Relaxed structures: Pnma GdAlO3(100) on P-3m1 Hf2N2S(01-11)

2 cells of GdAlO3(100) on 3 of Hf2N2S(01-11), with [011] along [10-1-1]; the film is strained by +2.7% and −4.1% in the plane and +1.4% along its normal. The learned potential PET-MAD placed the film on the substrate, for up to three pairs of terminations. DFT then relaxed up to 6 Å on each side of the interface, with the rest of the substrate held and the rest of the film rigid, and the same atoms of each slab alone.

The interface (28 Al, 28 Gd, 48 Hf, 48 N, 84 O and 24 S atoms), relaxed in r2SCAN+rVV10:
260
Lattice="5.3562 7.1024 0 -5.3562 7.1024 0 0 0 53.76" pbc="T T F"
N -3.577 5.533 6.707
N -0.006 5.532 6.707
N 3.565 5.533 6.707
S 0.005 2.263 7.335
S -1.781 9.365 7.335
S 1.79 9.365 7.335
Hf -1.791 4.668 7.381
Hf 1.78 4.668 7.381
Hf -0.005 11.771 7.381
Hf -3.578 7.328 7.724
Hf -0.007 7.328 7.724
Hf 3.564 7.328 7.724
N -1.791 6.498 8.457
N 1.78 6.498 8.457
N -0.006 13.6 8.457
N -1.784 3.997 9.398
N 1.787 3.997 9.398
N 0.001 11.1 9.398
Hf 0 3.123 10.125
Hf -1.785 10.225 10.125
Hf 1.786 10.225 10.125
S -3.572 8.099 10.314
S -0.002 8.099 10.314
S 3.569 8.099 10.314
Hf -1.785 5.913 10.44
Hf 1.786 5.913 10.44
Hf 0.001 13.015 10.44
N -3.57 5.053 11.116
N 0.001 5.053 11.116
N 3.571 5.053 11.116
N 0 2.631 12.221
N -1.785 9.734 12.221
N 1.785 9.734 12.221
Hf -3.571 8.884 12.955
Hf 0 8.884 12.955
Hf 3.571 8.884 12.955
S -1.785 6.732 13.059
S 1.785 6.732 13.059
S 0 13.835 13.059
Hf 0 4.58 13.163
Hf -1.785 11.683 13.163
Hf 1.785 11.683 13.163
N -1.785 3.731 13.898
N 1.785 3.731 13.898
N 0 10.833 13.898
N -3.571 8.387 15.005
N 0 8.387 15.005
N 3.571 8.387 15.005
Hf 0 0.436 15.739
Hf -1.785 7.538 15.739
Hf 1.785 7.538 15.739
S -3.571 5.386 15.843
S 0 5.386 15.843
S 3.571 5.386 15.843
Hf -1.785 3.234 15.947
Hf 1.785 3.234 15.947
Hf 0 10.336 15.947
N 0 2.384 16.681
N -1.785 9.487 16.681
N 1.785 9.487 16.681
N -1.785 7.041 17.788
N 1.785 7.041 17.788
N 0 14.143 17.788
Hf -3.571 6.191 18.523
Hf 0 6.191 18.523
Hf 3.571 6.191 18.523
S -1.785 4.039 18.627
S 1.785 4.039 18.627
S 0 11.142 18.627
Hf 0 1.887 18.731
Hf -1.785 8.99 18.731
Hf 1.785 8.99 18.731
N -3.571 8.14 19.465
N 0 8.14 19.465
N 3.571 8.14 19.465
N -3.571 5.694 20.572
N 0 5.694 20.572
N 3.571 5.694 20.572
Hf -1.785 4.845 21.307
Hf 1.785 4.845 21.307
Hf 0 11.947 21.307
S 0 2.693 21.411
S -1.785 9.795 21.411
S 1.785 9.795 21.411
Hf -3.571 7.643 21.515
Hf 0 7.643 21.515
Hf 3.571 7.643 21.515
N -1.785 6.794 22.249
N 1.785 6.794 22.249
N 0 13.896 22.249
N -0.018 11.427 23.342
N -1.73 4.349 23.353
N 1.745 4.377 23.367
Hf 1.799 10.554 24.032
Hf 0 3.518 24.135
Hf -1.795 10.626 24.058
S -0.012 8.398 24.218
S 3.586 8.449 24.201
S -3.565 8.493 24.162
Hf -1.76 6.288 24.307
Hf 1.764 6.308 24.326
Hf -0.012 13.398 24.293
N -3.556 5.418 24.904
N 3.542 5.466 25.031
N 0.002 5.45 25.184
N 1.799 9.986 26.042
N -1.759 10.107 26.077
N 0.018 2.989 26.201
Hf -3.514 9.252 26.726
S -5.288 7.116 26.832
Hf -3.586 4.82 26.888
Hf 3.635 9.189 26.938
Hf -0.049 9.255 26.94
Hf 3.676 5 27.099
S -1.992 7.145 27.058
Hf 0.007 4.873 27.251
S 1.821 7.157 27.276
N 0.066 11.166 27.677
N -1.911 3.995 27.778
N 1.94 3.915 27.997
O -0.683 8.853 29.043
O -1.045 1.761 29.103
O -0.581 5.66 29.173
O 4.149 5.636 29.253
O -4.264 7.22 29.895
Gd -1.981 10.724 29.926
Gd -1.827 3.762 30.021
Al 0.504 1.801 30.244
Gd -1.957 7.208 30.235
Al 0.43 12.644 30.206
Al 0.575 8.992 30.347
O 0.371 3.625 30.395
Al 0.67 5.508 30.393
O 1.099 7.263 30.387
Gd 3.29 7.28 30.4
O 0.311 10.831 30.371
O -3.156 5.266 31.191
O -3.167 9.183 31.208
O 2.208 5.132 31.324
O 2.184 9.366 31.274
O -0.511 1.575 31.749
O -0.497 5.702 31.789
O -0.532 8.746 31.755
O -0.48 12.902 31.783
Gd 0.686 10.832 32.629
Gd 0.687 3.654 32.67
Al -2.018 5.481 32.841
O -2.425 7.233 32.758
O 2.886 7.244 32.792
Al -2.019 8.991 32.833
O -1.615 3.685 32.928
Al 3.334 5.475 32.855
Al 3.317 9.006 32.858
O -1.615 10.786 32.932
Gd -4.683 7.236 33.12
Gd 0.624 7.243 33.098
O -3.537 5.179 33.981
O 1.812 5.156 34.003
O -3.533 9.293 33.986
O 1.807 9.325 33.991
O -0.848 1.627 34.391
O -0.86 5.75 34.408
O -0.855 8.717 34.4
O -0.852 12.855 34.4
Gd -2.042 3.687 35.273
Gd -2.042 10.789 35.273
O -4.219 7.238 35.425
O 1.137 7.238 35.425
Al 0.67 1.911 35.531
Al 0.671 5.462 35.531
Al 0.67 9.013 35.531
Al 0.671 12.565 35.531
O 0.203 3.687 35.635
O 0.203 10.789 35.635
Gd -1.973 7.237 35.783
Gd 3.383 7.237 35.783
O -3.113 5.161 36.654
O 2.243 5.161 36.654
O -3.113 9.313 36.653
O 2.243 9.313 36.653
O -0.435 1.61 37.081
O -0.435 5.761 37.081
O -0.435 8.713 37.081
O -0.434 12.864 37.081
Gd 0.706 3.686 37.952
Gd 0.706 10.788 37.952
O -2.474 7.238 38.099
O 2.882 7.238 38.099
Al -2.007 5.462 38.204
Al 3.349 5.462 38.204
Al -2.006 9.013 38.204
Al 3.35 9.013 38.204
O -1.54 3.687 38.311
O -1.54 10.789 38.311
Gd -4.72 7.238 38.461
Gd 0.636 7.238 38.461
O -3.579 5.162 39.331
O 1.777 5.162 39.331
O -3.58 9.313 39.33
O 1.777 9.313 39.33
O -0.901 1.611 39.757
O -0.902 5.763 39.758
O -0.901 8.713 39.757
O -0.902 12.865 39.758
Gd -2.042 3.687 40.626
Gd -2.042 10.789 40.626
O -4.219 7.238 40.777
O 1.137 7.238 40.777
Al 0.67 1.911 40.883
Al 0.671 5.462 40.883
Al 0.67 9.013 40.883
Al 0.671 12.565 40.883
O 0.203 3.687 40.987
O 0.203 10.789 40.987
Gd -1.973 7.237 41.135
Gd 3.383 7.237 41.135
O -3.12 5.151 41.972
O 2.236 5.151 41.972
O -3.119 9.324 41.971
O 2.237 9.324 41.971
O -0.461 1.596 42.425
O -0.46 5.775 42.425
O -0.461 8.698 42.425
O -0.46 12.878 42.425
Gd 0.684 3.686 43.244
Gd 0.684 10.789 43.244
O -2.447 7.237 43.492
O 2.909 7.237 43.492
Al -2.009 5.445 43.552
Al 3.347 5.445 43.552
Al -2.009 9.03 43.552
Al 3.347 9.03 43.552
O -1.548 3.686 43.66
O -1.548 10.788 43.66
Gd -4.791 7.237 43.85
Gd 0.565 7.237 43.85
O -3.592 5.165 44.578
O 1.764 5.165 44.578
O -3.595 9.308 44.576
O 1.761 9.308 44.576
O -0.84 1.638 45.139
O -0.841 5.734 45.14
O -0.84 8.741 45.139
O -0.842 12.837 45.14
Gd -1.935 3.689 46.039
Gd -1.935 10.791 46.039
Al 0.866 2.009 46.16
Al 0.867 5.363 46.161
O -4.437 7.237 46.213
O 0.92 7.237 46.213
Al 0.866 9.111 46.16
Al 0.867 12.466 46.161
Gd -2.15 7.239 46.372
Gd 3.207 7.239 46.372
O 0.235 3.686 46.496
O 0.235 10.789 46.496
O -2.926 5.329 47.115
O 2.43 5.329 47.115
O -2.926 9.148 47.113
O 2.43 9.148 47.113

The strained slab of Pnma GdAlO3(100) alone (28 Al, 28 Gd and 84 O atoms), relaxed in r2SCAN+rVV10:
140
Lattice="5.3562 7.1024 0 -5.3562 7.1024 0 0 0 32" pbc="T T F"
O -1.08 1.776 7.047
O -1.08 5.57 7.047
O -1.08 8.879 7.047
O -1.08 12.673 7.047
O -4.278 7.225 7.689
O 1.078 7.224 7.689
Gd -1.887 3.673 7.83
Gd -1.886 10.776 7.831
O 0.455 3.673 7.949
O 0.456 10.776 7.949
Al 0.465 1.803 8.013
Al 0.465 5.544 8.013
Al 0.465 8.905 8.013
Al 0.465 12.646 8.013
Gd -2.071 7.225 8.138
Gd 3.286 7.224 8.138
O -3.224 5.211 9.078
O 2.132 5.211 9.078
O -3.225 9.238 9.078
O 2.132 9.238 9.078
O -0.472 1.616 9.576
O -0.471 5.731 9.576
O -0.472 8.718 9.576
O -0.471 12.833 9.576
Gd 0.752 3.674 10.359
Gd 0.753 10.776 10.359
O -1.611 3.674 10.649
Al -2.016 5.468 10.646
Al 3.34 5.467 10.646
O -2.436 7.225 10.573
O 2.92 7.225 10.573
Al -2.016 8.982 10.646
Al 3.34 8.982 10.646
O -1.61 10.776 10.648
Gd -4.698 7.224 10.919
Gd 0.658 7.225 10.919
O -3.536 5.143 11.789
O 1.821 5.143 11.789
O -3.536 9.307 11.789
O 1.82 9.306 11.789
O -0.863 1.61 12.199
O -0.863 5.737 12.199
O -0.863 8.712 12.199
O -0.862 12.839 12.199
Gd -2.047 3.673 13.068
Gd -2.047 10.776 13.068
O -4.224 7.225 13.22
O 1.132 7.224 13.22
Al 0.665 1.898 13.325
Al 0.666 5.449 13.325
Al 0.665 9 13.325
Al 0.666 12.551 13.325
O 0.198 3.673 13.43
O 0.198 10.776 13.43
Gd -1.978 7.224 13.577
Gd 3.378 7.224 13.577
O -3.118 5.148 14.448
O 2.238 5.148 14.448
O -3.118 9.3 14.448
O 2.238 9.3 14.448
O -0.44 1.597 14.876
O -0.439 5.748 14.876
O -0.44 8.699 14.876
O -0.439 12.85 14.876
Gd 0.701 3.672 15.747
Gd 0.701 10.775 15.747
O -2.479 7.224 15.894
O 2.877 7.224 15.894
Al -2.012 5.449 15.999
Al 3.344 5.449 15.999
Al -2.011 9 15.998
Al 3.345 9 15.998
O -1.545 3.673 16.106
O -1.545 10.776 16.106
Gd -4.725 7.224 16.256
Gd 0.631 7.224 16.256
O -3.584 5.149 17.126
O 1.772 5.149 17.126
O -3.585 9.299 17.125
O 1.772 9.299 17.125
O -0.906 1.597 17.552
O -0.907 5.749 17.553
O -0.906 8.7 17.552
O -0.907 12.852 17.553
Gd -2.047 3.673 18.42
Gd -2.047 10.776 18.42
O -4.224 7.225 18.572
O 1.132 7.224 18.572
Al 0.665 1.898 18.677
Al 0.666 5.449 18.678
Al 0.665 9 18.677
Al 0.666 12.551 18.678
O 0.198 3.673 18.782
O 0.198 10.776 18.782
Gd -1.978 7.224 18.93
Gd 3.378 7.224 18.93
O -3.125 5.137 19.767
O 2.231 5.137 19.767
O -3.124 9.311 19.765
O 2.232 9.311 19.765
O -0.466 1.582 20.219
O -0.465 5.762 20.219
O -0.466 8.685 20.219
O -0.465 12.864 20.219
Gd 0.679 3.673 21.038
Gd 0.679 10.775 21.038
Al -2.014 5.432 21.346
Al 3.342 5.432 21.346
O -2.452 7.224 21.286
O 2.904 7.224 21.286
Al -2.014 9.016 21.346
Al 3.342 9.016 21.346
O -1.553 3.672 21.455
O -1.553 10.775 21.455
Gd -4.796 7.224 21.645
Gd 0.56 7.224 21.645
O -3.598 5.152 22.372
O 1.759 5.152 22.372
O -3.6 9.295 22.37
O 1.757 9.295 22.37
O -0.845 1.625 22.934
O -0.847 5.721 22.935
O -0.845 8.727 22.934
O -0.847 12.823 22.935
Gd -1.94 3.675 23.834
Gd -1.94 10.778 23.834
Al 0.861 1.995 23.954
Al 0.862 5.35 23.955
O -4.442 7.224 24.007
O 0.915 7.224 24.007
Al 0.861 9.098 23.954
Al 0.862 12.452 23.955
Gd -2.154 7.225 24.166
Gd 3.202 7.225 24.166
O 0.23 3.673 24.29
O 0.23 10.775 24.29
O -2.931 5.316 24.91
O 2.425 5.316 24.91
O -2.931 9.135 24.908
O 2.425 9.135 24.908
